Relaxed surfaces of PCaLiO4 (I-4)

Miller indices refer to the conventional cell with roughly a = 4.9 Å, c = 6.3 Å. A slab's termination, or an adsorbate's site, needn't be the most stable one. Unless it was free, the lattice is the bulk crystal's, which may come from another functional.

A (001) slab (8 Ca, 8 Li, 32 O and 8 P atoms), relaxed in r2SCAN:
56
Lattice="7.163 0 0 0 7.163 0 0 0 27.4552" pbc="T T F"
Li 1.791 1.791 7.303
O 3.326 1.273 8.094
O 0.256 2.309 8.094
O 7.15 4.908 8.201
O 3.594 5.836 8.201
P 0.095 3.588 8.958
P 3.487 7.157 8.958
Ca 3.708 3.739 9.204
Ca 7.037 7.006 9.204
O 4.77 0.177 9.839
O 5.974 3.405 9.839
O 1.321 3.677 9.925
O 2.261 7.068 9.925
Li 5.372 1.791 10.544
Li 1.791 5.372 10.607
O 6.994 1.211 11.284
O 3.75 2.37 11.284
O 3.492 4.872 11.323
O 0.09 5.873 11.323
Ca 3.568 0.045 12.109
Ca 0.013 3.536 12.109
P 3.595 3.599 12.206
P 7.149 7.146 12.206
O 1.263 0.119 13.052
O 2.319 3.462 13.052
O 4.842 3.703 13.102
O 5.902 7.041 13.102
Li 1.791 1.791 13.734
Li 5.372 5.372 13.722
O 3.46 1.261 14.353
O 0.122 2.321 14.353
O 7.044 4.844 14.403
O 3.701 5.9 14.403
P 3.564 0.014 15.249
P 0.017 3.568 15.249
Ca 3.627 3.595 15.346
Ca 7.118 7.15 15.346
O 1.29 3.671 16.132
O 2.291 7.073 16.132
O 4.793 0.169 16.172
O 5.952 3.413 16.172
Li 1.791 5.372 16.848
Li 5.372 1.791 16.911
O 3.486 4.902 17.53
O 0.095 5.842 17.53
O 6.986 1.189 17.616
O 3.758 2.393 17.616
Ca 3.424 0.126 18.252
Ca 0.157 3.455 18.252
P 3.575 3.676 18.497
P 0.006 7.068 18.497
O 1.327 0.013 19.254
O 2.255 3.569 19.254
O 4.854 3.837 19.362
O 5.89 6.907 19.362
Li 5.372 5.372 20.152

A (101) slab (8 Ca, 8 Li, 32 O and 8 P atoms), relaxed in r2SCAN with the first 26 atoms held:
56
Lattice="4.7425 0 0 0.6668 8.5648 0 0 0 30.7277" pbc="T T F"
O 3.864 1.507 12.085
O 1.827 5.789 12.085
O 1.84 0.683 13.337
O 4.544 4.965 13.337
P 3.372 0.866 13.4
P 1.334 5.148 13.4
O 2.006 3.772 13.593
O 4.71 8.054 13.593
Li 3.705 3.651 14.382
Li 1.667 7.933 14.382
O 3.738 1.785 14.586
O 1.701 6.067 14.586
Ca 1.334 2.153 15.364
Ca 4.038 6.435 15.364
O 4.531 4.081 16.012
O 2.493 8.363 16.012
O 2.507 3.257 17.264
P 4.038 3.44 17.327
O 5.211 7.539 17.264
P 2.001 7.722 17.327
O 4.71 2.063 17.52
O 2.672 6.346 17.52
Li 1.667 1.942 18.309
Li 4.372 6.225 18.309
O 1.701 0.076 18.513
O 4.405 4.359 18.513
Ca 2.797 1.388 7.744
O 0.816 2.53 7.762
O 3.661 7.819 7.967
Li 0.848 5.377 8.994
P 3.235 7.049 9.222
P 0.56 2.516 9.289
O 3.789 5.611 9.269
O 1.707 6.952 9.318
O 3.764 2.438 9.489
O 1.241 1.254 9.837
O 1.074 3.763 10.026
O 3.725 7.815 10.499
Li 2.92 1.125 10.591
Ca 3.296 4.238 11.048
Ca 1.21 8.009 11.271
Ca 4.007 0.49 19.061
Ca 1.976 4.667 19.115
O 2.628 2.443 19.87
O 5.157 6.63 20.098
P 2.288 1.783 21.218
O 0.502 4.376 21.204
O 3.064 5.703 21.189
O 3.041 0.435 21.283
O 0.788 1.41 21.266
P 4.604 5.771 21.293
Ca 1.871 7.727 21.61
Li 4.513 2.828 21.867
Li 2.053 4.483 22.297
O 2.687 2.722 22.36
O 5.07 6.415 22.598
